Relaxed surfaces of MnTi2Cu2Cd2 (I4/mmm)

Miller indices refer to the conventional cell with roughly a = 3.0 Å, c = 24.2 Å. A slab's termination, or an adsorbate's site, needn't be the most stable one. Unless it was free, the lattice is the bulk crystal's, which may come from another functional.

A (001) slab (4 Cd, 4 Cu, 2 Mn and 4 Ti atoms), relaxed in RPBE:
14
Lattice="3.1059 0 0 0 3.1059 0 0 0 35.8177" pbc="T T F"
Cd 1.553 1.553 7.262
Cu 0 0 9.007
Ti 1.553 1.553 10.597
Mn 0 0 12.002
Ti 1.553 1.553 13.421
Cu 0 0 14.955
Cd 1.553 1.553 16.716
Cd 0 0 19.102
Cu 1.553 1.553 20.863
Ti 0 0 22.397
Mn 1.553 1.553 23.815
Ti 0 0 25.22
Cu 1.553 1.553 26.811
Cd 0 0 28.556

A (001) slab with H added as an adsorbate (16 Cd, 16 Cu, 1 H, 8 Mn and 16 Ti atoms), relaxed in RPBE with the first 28 atoms held:
57
Lattice="6.2118 0 0 0 6.2118 0 0 0 35.8177" pbc="T T F"
Cd 1.553 1.553 6.012
Cd 4.659 1.553 6.012
Cd 1.553 4.659 6.012
Cd 4.659 4.659 6.012
Cu 0 0 7.757
Cu 3.106 0 7.757
Cu 0 3.106 7.757
Cu 3.106 3.106 7.757
Ti 1.553 1.553 9.347
Ti 4.659 1.553 9.347
Ti 1.553 4.659 9.347
Ti 4.659 4.659 9.347
Mn 0 0 10.752
Mn 3.106 0 10.752
Mn 0 3.106 10.752
Mn 3.106 3.106 10.752
Ti 1.553 1.553 12.171
Ti 4.659 1.553 12.171
Ti 1.553 4.659 12.171
Ti 4.659 4.659 12.171
Cu 0 0 13.705
Cu 3.106 0 13.705
Cu 0 3.106 13.705
Cu 3.106 3.106 13.705
Cd 1.553 1.553 15.466
Cd 4.659 1.553 15.466
Cd 1.553 4.659 15.466
Cd 4.659 4.659 15.466
Cd 0.003 0 17.827
Cd 3.103 0 17.827
Cd 0.002 3.106 17.828
Cd 3.104 3.106 17.828
Cu 1.553 1.554 19.586
Cu 4.659 1.554 19.576
Cu 1.553 4.658 19.586
Cu 4.659 4.658 19.576
Ti 3.109 0 21.107
Ti 6.209 0 21.107
Ti 3.108 3.106 21.116
Ti 6.209 3.106 21.116
Mn 1.553 1.554 22.516
Mn 4.659 1.558 22.534
Mn 1.553 4.658 22.516
Mn 4.659 4.654 22.534
Ti 0.018 0 23.933
Ti 3.087 0 23.933
Ti 3.117 3.106 23.941
Ti 6.2 3.106 23.941
Cu 1.553 1.513 25.454
Cu 4.659 1.46 25.529
Cu 1.553 4.699 25.454
Cu 4.659 4.752 25.529
Cd 3.131 3.106 27.115
Cd 6.186 3.106 27.115
Cd 0.014 0 27.33
Cd 3.092 0 27.33
H 1.553 0 28.535

A (001) slab with H added as an adsorbate (16 Cd, 16 Cu, 1 H, 8 Mn and 16 Ti atoms), relaxed in RPBE with the first 28 atoms held:
57
Lattice="6.2118 0 0 0 6.2118 0 0 0 35.8177" pbc="T T F"
Cd 1.553 1.553 6.012
Cd 4.659 1.553 6.012
Cd 1.553 4.659 6.012
Cd 4.659 4.659 6.012
Cu 0 0 7.757
Cu 3.106 0 7.757
Cu 0 3.106 7.757
Cu 3.106 3.106 7.757
Ti 1.553 1.553 9.347
Ti 4.659 1.553 9.347
Ti 1.553 4.659 9.347
Ti 4.659 4.659 9.347
Mn 0 0 10.752
Mn 3.106 0 10.752
Mn 0 3.106 10.752
Mn 3.106 3.106 10.752
Ti 1.553 1.553 12.171
Ti 4.659 1.553 12.171
Ti 1.553 4.659 12.171
Ti 4.659 4.659 12.171
Cu 0 0 13.705
Cu 3.106 0 13.705
Cu 0 3.106 13.705
Cu 3.106 3.106 13.705
Cd 1.553 1.553 15.466
Cd 4.659 1.553 15.466
Cd 1.553 4.659 15.466
Cd 4.659 4.659 15.466
Cd 0 0 17.823
Cd 3.106 0 17.827
Cd 0 3.106 17.827
Cd 3.106 3.106 17.83
Cu 1.55 1.55 19.583
Cu 4.662 1.55 19.583
Cu 1.55 4.662 19.583
Cu 4.662 4.662 19.583
Ti 0 0 21.119
Ti 3.106 0 21.115
Ti 0 3.106 21.115
Ti 3.106 3.106 21.104
Mn 1.554 1.554 22.524
Mn 4.658 1.554 22.524
Mn 1.554 4.658 22.524
Mn 4.658 4.658 22.524
Ti 3.106 0 23.941
Ti 0 3.106 23.941
Ti 3.106 3.106 23.915
Ti 0 0 23.967
Cu 1.515 1.515 25.477
Cu 4.697 1.515 25.477
Cu 1.515 4.697 25.477
Cu 4.697 4.697 25.477
Cd 3.106 3.106 27.105
Cd 3.106 0 27.152
Cd 0 3.106 27.152
Cd 0 0 27.341
H 0 0 29.085

A (001) slab (16 Cd, 16 Cu, 8 Mn and 16 Ti atoms), relaxed in RPBE with the first 28 atoms held:
56
Lattice="6.2118 0 0 0 6.2118 0 0 0 35.8177" pbc="T T F"
Cd 1.553 1.553 6.012
Cd 4.659 1.553 6.012
Cd 1.553 4.659 6.012
Cd 4.659 4.659 6.012
Cu 0 0 7.757
Cu 3.106 0 7.757
Cu 0 3.106 7.757
Cu 3.106 3.106 7.757
Ti 1.553 1.553 9.347
Ti 4.659 1.553 9.347
Ti 1.553 4.659 9.347
Ti 4.659 4.659 9.347
Mn 0 0 10.752
Mn 3.106 0 10.752
Mn 0 3.106 10.752
Mn 3.106 3.106 10.752
Ti 1.553 1.553 12.171
Ti 4.659 1.553 12.171
Ti 1.553 4.659 12.171
Ti 4.659 4.659 12.171
Cu 0 0 13.705
Cu 3.106 0 13.705
Cu 0 3.106 13.705
Cu 3.106 3.106 13.705
Cd 1.553 1.553 15.466
Cd 4.659 1.553 15.466
Cd 1.553 4.659 15.466
Cd 4.659 4.659 15.466
Cd 0 0 17.826
Cd 3.106 0 17.826
Cd 0 3.106 17.825
Cd 3.106 3.106 17.825
Cu 1.553 1.552 19.581
Cu 4.659 1.553 19.582
Cu 1.553 4.66 19.581
Cu 4.659 4.658 19.582
Ti 0.001 0 21.117
Ti 3.105 0 21.117
Ti 0.001 3.106 21.117
Ti 3.105 3.106 21.117
Mn 1.553 1.555 22.528
Mn 4.659 1.553 22.527
Mn 1.553 4.657 22.528
Mn 4.659 4.658 22.527
Ti 3.107 0 23.941
Ti 6.21 0 23.941
Ti 3.107 3.106 23.944
Ti 6.211 3.106 23.944
Cu 1.553 1.543 25.523
Cu 4.659 1.541 25.523
Cu 1.553 4.669 25.523
Cu 4.659 4.67 25.523
Cd -0.001 0 27.278
Cd 3.106 0 27.278
Cd 3.107 3.106 27.256
Cd 6.211 3.106 27.256
